Relaxed point defects in HgSe (P3221)

Each is one defect in a periodic cell, named by the atoms that it adds and removes. Nearby atoms may have rearranged, and its site needn't be the most stable one. Unless it was free, the lattice is the bulk crystal's, which may come from another functional.

One Hg vacancy (Hg29Se30), relaxed in r2SCAN+rVV10:
59
Lattice="-8.5971 7.4453 0 -6.4478 -3.7226 -9.7935 0 0 19.5869" pbc="T T T"
Se -12.939 3.568 -7.973
Hg -9.111 1.092 -6.635
Hg -6.98 -2.583 -6.548
Se -5.295 -1.833 -4.871
Se -12.613 2.132 -3.913
Hg -7.052 -0.102 -3.45
Hg -9.406 3.721 -3.248
Se -7.441 -1.94 -1.688
Se -9.523 1.774 -1.648
Se -5.362 1.825 -1.635
Se -11.747 5.523 -1.616
Hg -9.18 -1.178 -0.014
Hg -4.899 -1.087 -0.023
Hg -11.261 2.5 0.039
Hg -9.364 6.302 -0.021
Hg -7.047 2.669 0.059
Se -12.959 3.665 1.502
Se -6.495 0.002 1.602
Se -2.214 0.067 1.689
Se -8.598 3.79 1.707
Se -4.389 3.77 1.683
Hg -7.098 -2.625 3.212
Hg -9.236 1.118 3.246
Hg -11.516 4.86 3.188
Hg -5.039 1.161 3.304
Hg -7.371 5.098 3.6
Se -11.841 1.874 4.832
Se -5.377 -1.802 4.871
Se -7.521 1.953 4.899
Se -3.248 1.994 4.907
Se -9.867 5.669 4.919
Hg -13.783 3.737 6.514
Hg -9.628 3.673 6.463
Hg -4.739 3.7 6.451
Hg -7.314 0.066 6.567
Hg -2.976 0.091 6.611
Se -7.359 5.205 7.909
Se -5.273 1.75 8.127
Se -9.73 1.784 8.13
Se -7.505 -1.861 8.188
Se -11.785 5.518 8.164
Hg -9.13 6.444 9.448
Hg -7.01 2.615 9.712
Hg -9.276 -1.142 9.846
Hg -4.93 -1.07 9.764
Hg -11.445 2.544 9.833
Se -8.635 3.879 11.155
Se -2.089 -0.067 11.298
Se -6.488 0.042 11.387
Se -4.303 3.689 11.395
Hg -7.112 4.843 12.932
Hg -4.881 0.794 13.189
Hg -11.437 4.84 13.176
Se -7.503 1.956 14.644
Se -3.151 1.86 14.677
Se -9.585 5.608 14.681
Hg -5.169 3.72 16.295
Hg -2.938 -0.004 16.361
Se -7.505 5.582 17.985
